Relaxed structures from a DFT study of Al(C2H5)3Br adsorbed on Al/Sc-terminated Al3Sc(111)

They can include metastable forms and reference structures, such as a clean host or a free molecule. Learned potentials proposed many of the starting structures, and made any amorphous part.

A slab (Al49BrC6H15Sc16), relaxed in rev-vdW-DF2 with the first 32 atoms held:
87
Lattice="11.5808 0 0 -5.7904 10.0292 0 0 0 27.5" pbc="T T F"
Sc 0 0 6
Al 2.895 0 6
Sc 5.79 0 6
Al 8.686 0 6
Al -1.448 2.507 6
Al 1.448 2.507 6
Al 4.343 2.507 6
Al 7.238 2.507 6
Sc -2.895 5.015 6
Al 0 5.015 6
Sc 2.895 5.015 6
Al 5.79 5.015 6
Al -4.343 7.522 6
Al -1.448 7.522 6
Al 1.448 7.522 6
Al 4.343 7.522 6
Al 1.448 0.836 8.364
Al 4.343 0.836 8.364
Al 7.238 0.836 8.364
Al 10.133 0.836 8.364
Sc 0 3.343 8.364
Al 2.895 3.343 8.364
Sc 5.79 3.343 8.364
Al 8.686 3.343 8.364
Al -1.448 5.85 8.364
Al 1.448 5.85 8.364
Al 4.343 5.85 8.364
Al 7.238 5.85 8.364
Sc -2.895 8.358 8.364
Al 0 8.358 8.364
Sc 2.895 8.358 8.364
Al 5.79 8.358 8.364
Al 0.008 1.695 10.747
Sc 2.894 1.669 10.714
Al 5.771 1.666 10.726
Sc 0 6.693 10.716
Sc 5.78 6.706 10.688
Sc 8.678 1.691 10.751
Al -1.432 4.187 10.773
Al 1.411 4.163 10.799
Al 4.339 4.183 10.759
Al 7.201 4.179 10.796
Al -2.9 6.698 10.796
Al 2.887 6.718 10.788
Al -4.312 9.175 10.764
Al -1.48 9.168 10.773
Al 1.462 9.188 10.778
Al 4.299 9.183 10.774
Al -1.32 2.485 13.116
Al 4.39 2.521 13.128
Al 7.14 2.458 13.14
Al 5.738 5.026 13.091
Sc -5.777 10.013 13.055
Sc -0.012 10.013 13.12
Al 1.448 2.487 13.244
Al -0.004 4.986 13.233
Sc 2.89 5.012 13.168
Sc 8.669 4.977 13.19
Al -4.331 7.529 13.23
Al -1.472 7.516 13.244
Al 1.465 7.546 13.229
Al 4.328 7.55 13.23
Al -2.912 9.985 13.228
Al 2.897 10.008 13.238
H 6.408 0.757 15.313
H 3.319 4.07 15.267
Br 8.053 3.513 15.466
H 2.916 5.818 15.593
H 4.098 1.847 15.827
H 5.363 5.654 15.905
H -0.64 9.614 15.883
C 3.336 4.885 16.034
C 5.742 0.478 16.165
C 4.875 1.666 16.595
C 4.741 5.071 16.612
H 2.605 4.552 16.787
H 6.443 0.156 16.952
Al 5.737 3.399 17.102
H 4.304 1.374 17.5
H 4.682 5.702 17.517
H 8.339 4.988 18.194
H 7.585 2.602 18.706
C 6.871 3.444 18.723
C 7.615 4.762 18.993
H 6.922 5.616 19.046
H 6.194 3.224 19.573
H 8.177 4.744 19.941

A slab (Al49BrC6H15Sc16), relaxed in rev-vdW-DF2 with the first 32 atoms held:
87
Lattice="11.5808 0 0 -5.7904 10.0292 0 0 0 27.5" pbc="T T F"
Sc 0 0 6
Al 2.895 0 6
Sc 5.79 0 6
Al 8.686 0 6
Al -1.448 2.507 6
Al 1.448 2.507 6
Al 4.343 2.507 6
Al 7.238 2.507 6
Sc -2.895 5.015 6
Al 0 5.015 6
Sc 2.895 5.015 6
Al 5.79 5.015 6
Al -4.343 7.522 6
Al -1.448 7.522 6
Al 1.448 7.522 6
Al 4.343 7.522 6
Al 1.448 0.836 8.364
Al 4.343 0.836 8.364
Al 7.238 0.836 8.364
Al 10.133 0.836 8.364
Sc 0 3.343 8.364
Al 2.895 3.343 8.364
Sc 5.79 3.343 8.364
Al 8.686 3.343 8.364
Al -1.448 5.85 8.364
Al 1.448 5.85 8.364
Al 4.343 5.85 8.364
Al 7.238 5.85 8.364
Sc -2.895 8.358 8.364
Al 0 8.358 8.364
Sc 2.895 8.358 8.364
Al 5.79 8.358 8.364
Sc 2.898 1.655 10.697
Sc 8.681 1.677 10.722
Al -1.476 4.172 10.737
Sc 0.014 6.674 10.749
Sc 5.793 6.69 10.707
Al 1.463 9.201 10.734
Al 0.001 1.696 10.763
Al 5.783 1.718 10.77
Al 1.433 4.151 10.793
Al 4.346 4.173 10.798
Al 7.203 4.171 10.794
Al -2.895 6.701 10.786
Al 2.909 6.699 10.774
Al -4.309 9.167 10.767
Al -1.477 9.169 10.765
Al 4.301 9.171 10.777
Sc 5.786 0.022 13.049
Al -0.079 4.938 13.112
Al 1.488 7.659 13.116
Sc 5.791 10.015 13.052
Al 1.442 2.446 13.178
Al -1.398 2.503 13.175
Al 4.341 2.524 13.242
Al 7.19 2.511 13.235
Sc 2.853 5.025 13.189
Al 5.759 4.996 13.233
Sc 8.676 5.01 13.199
Al 4.342 7.539 13.24
Al -4.335 7.555 13.218
Al -1.446 7.559 13.185
Al 8.683 0.004 13.273
Al -2.904 9.992 13.25
H 9.147 4.133 15.303
H -2.591 5.969 15.286
Br 1.327 5.485 15.468
C -2.555 5.053 15.923
H 0.161 2.308 16.241
H 6.831 4.868 16.185
H -0.376 8.238 16.202
H 10.048 2.117 16.721
H -2.079 8.141 16.68
C 7.754 4.954 16.784
C -0.511 2.253 17.115
Al -0.944 5.205 17.126
C -1.05 8.189 17.076
H 7.793 4.074 17.446
H 7.641 5.843 17.425
H -0.956 9.152 17.607
H -0.252 1.33 17.661
C -0.397 3.512 17.99
C -0.722 6.982 17.969
H 0.631 3.61 18.38
H 0.303 7.076 18.37
H -1.034 3.396 18.889
H -1.379 6.994 18.86

A slab (Al49BrC6H15Sc16), relaxed in rev-vdW-DF2 with the first 32 atoms held:
87
Lattice="11.5808 0 0 -5.7904 10.0292 0 0 0 27.5" pbc="T T F"
Sc 0 0 6
Al 2.895 0 6
Sc 5.79 0 6
Al 8.686 0 6
Al -1.448 2.507 6
Al 1.448 2.507 6
Al 4.343 2.507 6
Al 7.238 2.507 6
Sc -2.895 5.015 6
Al 0 5.015 6
Sc 2.895 5.015 6
Al 5.79 5.015 6
Al -4.343 7.522 6
Al -1.448 7.522 6
Al 1.448 7.522 6
Al 4.343 7.522 6
Al 1.448 0.836 8.364
Al 4.343 0.836 8.364
Al 7.238 0.836 8.364
Al 10.133 0.836 8.364
Sc 0 3.343 8.364
Al 2.895 3.343 8.364
Sc 5.79 3.343 8.364
Al 8.686 3.343 8.364
Al -1.448 5.85 8.364
Al 1.448 5.85 8.364
Al 4.343 5.85 8.364
Al 7.238 5.85 8.364
Sc -2.895 8.358 8.364
Al 0 8.358 8.364
Sc 2.895 8.358 8.364
Al 5.79 8.358 8.364
Sc 2.91 1.656 10.742
Sc 8.688 1.673 10.707
Sc 0 6.671 10.69
Sc 5.789 6.694 10.718
Al -4.368 9.18 10.726
Al 0 1.69 10.77
Al 5.806 1.687 10.767
Al -1.415 4.15 10.765
Al 1.43 4.161 10.784
Al 4.347 4.194 10.754
Al 7.195 4.155 10.776
Al -2.898 6.711 10.761
Al 2.888 6.715 10.796
Al -1.465 9.165 10.796
Al 1.451 9.184 10.797
Al 4.299 9.178 10.785
Sc 8.682 5.001 13.047
Al 4.405 2.626 13.079
Al -2.991 9.961 13.128
Sc 5.769 10.027 13.123
Sc 5.75 0.016 13.18
Al -1.436 2.533 13.232
Al 1.416 2.498 13.159
Al 7.24 2.523 13.249
Al -0.028 4.979 13.214
Sc 2.89 5.027 13.176
Al 5.807 5.012 13.232
Al -4.317 7.534 13.227
Al -1.461 7.451 13.161
Al 1.443 7.545 13.231
Al 4.32 7.547 13.237
Al 2.868 10.011 13.241
H 2.231 4.271 15.252
H -4.786 10.026 15.342
Br 4.165 0.194 15.45
H 3.497 5.556 15.546
H 10.926 0.39 15.945
H 0.669 2.509 15.905
C 2.898 4.742 16.018
H 4.642 3.453 16.096
C 0.42 0.378 16.213
C 0.942 1.748 16.662
C 3.758 3.689 16.719
H 2.196 5.245 16.7
H -5.244 9.631 16.984
Al 2.863 1.957 17.179
H 0.385 2.054 17.572
H 4.174 4.119 17.649
H 5.601 0.549 18.174
H -2.606 9.939 18.703
C 3.524 0.96 18.756
C 5.04 1.012 19.003
H 5.402 2.049 19.089
H 2.994 1.384 19.633
H 5.338 0.488 19.925

A slab (Al49BrC6H15Sc16), relaxed in rev-vdW-DF2 with the first 32 atoms held:
87
Lattice="11.5808 0 0 -5.7904 10.0292 0 0 0 27.5" pbc="T T F"
Sc 0 0 6
Al 2.895 0 6
Sc 5.79 0 6
Al 8.686 0 6
Al -1.448 2.507 6
Al 1.448 2.507 6
Al 4.343 2.507 6
Al 7.238 2.507 6
Sc -2.895 5.015 6
Al 0 5.015 6
Sc 2.895 5.015 6
Al 5.79 5.015 6
Al -4.343 7.522 6
Al -1.448 7.522 6
Al 1.448 7.522 6
Al 4.343 7.522 6
Al 1.448 0.836 8.364
Al 4.343 0.836 8.364
Al 7.238 0.836 8.364
Al 10.133 0.836 8.364
Sc 0 3.343 8.364
Al 2.895 3.343 8.364
Sc 5.79 3.343 8.364
Al 8.686 3.343 8.364
Al -1.448 5.85 8.364
Al 1.448 5.85 8.364
Al 4.343 5.85 8.364
Al 7.238 5.85 8.364
Sc -2.895 8.358 8.364
Al 0 8.358 8.364
Sc 2.895 8.358 8.364
Al 5.79 8.358 8.364
Sc 2.873 1.673 10.702
Sc 8.664 1.662 10.75
Al 7.234 4.198 10.736
Sc -0.004 6.68 10.712
Sc 5.791 6.689 10.724
Al 4.337 9.175 10.732
Al -0.012 1.708 10.766
Al 5.767 1.697 10.79
Al -1.444 4.171 10.78
Al 1.402 4.159 10.772
Al 4.356 4.165 10.761
Al -2.889 6.716 10.787
Al 2.892 6.734 10.779
Al -4.308 9.177 10.762
Al -1.463 9.188 10.802
Al 1.447 9.176 10.773
Sc -5.768 10.021 13.048
Al 7.197 2.615 13.098
Sc 2.879 5.018 13.055
Al 2.993 9.923 13.122
Sc 5.816 0.026 13.18
Al -1.419 2.487 13.186
Al 4.3 2.543 13.178
Al 0.002 4.986 13.227
Al 5.741 4.968 13.178
Sc 8.677 5.02 13.186
Al -1.45 7.542 13.245
Al 1.468 7.523 13.22
Al -4.309 7.572 13.207
Al -2.89 10.018 13.244
Al 1.419 2.521 13.269
Al 4.35 7.511 13.288
H -2.368 4.18 15.284
H 7.753 5.303 15.257
Br 7.059 1.015 15.422
C 8.474 4.744 15.905
H 5.134 4.362 16.16
H -1.765 6.466 16.26
H 4.395 2 16.707
C -2.366 5.73 16.822
Al 7.369 3.411 16.946
H 9.721 1.221 16.958
C 5.451 3.879 17.106
H -1.162 2.786 17.4
H -3.074 6.301 17.445
C 4.452 2.777 17.487
H -1.683 5.2 17.503
H 3.431 3.166 17.63
C 9.814 1.947 17.783
H 5.411 4.692 17.859
C 8.436 2.414 18.283
H 4.74 2.269 18.421
H 10.408 1.46 18.574
H 7.863 1.555 18.672
H 8.569 3.088 19.151

A slab (Al49BrC6H15Sc16), relaxed in rev-vdW-DF2 with the first 32 atoms held:
87
Lattice="11.5808 0 0 -5.7904 10.0292 0 0 0 27.5" pbc="T T F"
Sc 0 0 6
Al 2.895 0 6
Sc 5.79 0 6
Al 8.686 0 6
Al -1.448 2.507 6
Al 1.448 2.507 6
Al 4.343 2.507 6
Al 7.238 2.507 6
Sc -2.895 5.015 6
Al 0 5.015 6
Sc 2.895 5.015 6
Al 5.79 5.015 6
Al -4.343 7.522 6
Al -1.448 7.522 6
Al 1.448 7.522 6
Al 4.343 7.522 6
Al 1.448 0.836 8.364
Al 4.343 0.836 8.364
Al 7.238 0.836 8.364
Al 10.133 0.836 8.364
Sc 0 3.343 8.364
Al 2.895 3.343 8.364
Sc 5.79 3.343 8.364
Al 8.686 3.343 8.364
Al -1.448 5.85 8.364
Al 1.448 5.85 8.364
Al 4.343 5.85 8.364
Al 7.238 5.85 8.364
Sc -2.895 8.358 8.364
Al 0 8.358 8.364
Sc 2.895 8.358 8.364
Al 5.79 8.358 8.364
Sc 2.882 1.666 10.721
Sc 8.684 1.667 10.708
Al 4.327 4.171 10.746
Sc 0.013 6.693 10.702
Al -4.335 9.208 10.729
Al -0.011 1.726 10.767
Al 5.786 1.718 10.773
Al -1.444 4.181 10.789
Al 1.42 4.169 10.791
Al 7.23 4.162 10.768
Al -2.884 6.717 10.798
Al 2.903 6.712 10.788
Sc 5.807 6.687 10.755
Al -1.473 9.181 10.763
Al 1.484 9.182 10.762
Al 4.313 9.176 10.768
Sc -0.009 0.031 13.041
Sc 5.797 0.009 13.049
Al 5.717 4.908 13.068
Al -1.445 2.529 13.244
Al 4.353 2.489 13.205
Al 7.217 2.498 13.226
Al -0.031 4.988 13.201
Sc 2.877 5.016 13.177
Sc 8.651 5.039 13.186
Al -1.405 7.57 13.176
Al 1.476 7.58 13.202
Al 4.342 7.565 13.238
Al -4.352 7.654 13.192
Al 1.412 2.519 13.252
Al -2.907 10.005 13.254
Al 2.89 10.019 13.258
H 3.623 4.411 15.263
H 2.287 5.66 15.408
Br 7.695 6.136 15.48
H 4.384 6.872 15.947
H 5.61 3.012 15.992
C 3.101 5.118 15.956
H 8.113 3.111 16.48
C 4.092 6.056 16.639
H 2.579 4.456 16.664
H 7.421 1.579 17.042
C 5.986 3.261 17.004
C 7.392 2.672 17.192
Al 5.779 5.209 17.316
H 3.593 6.567 17.483
H 5.278 2.755 17.692
H -4.482 8.09 17.856
H 7.784 2.871 18.202
H 5.554 8.035 18.717
C 6.685 6.152 18.803
C 6.599 7.687 18.751
H 7.74 5.833 18.87
H -4.511 8.166 19.625
H 6.217 5.789 19.739
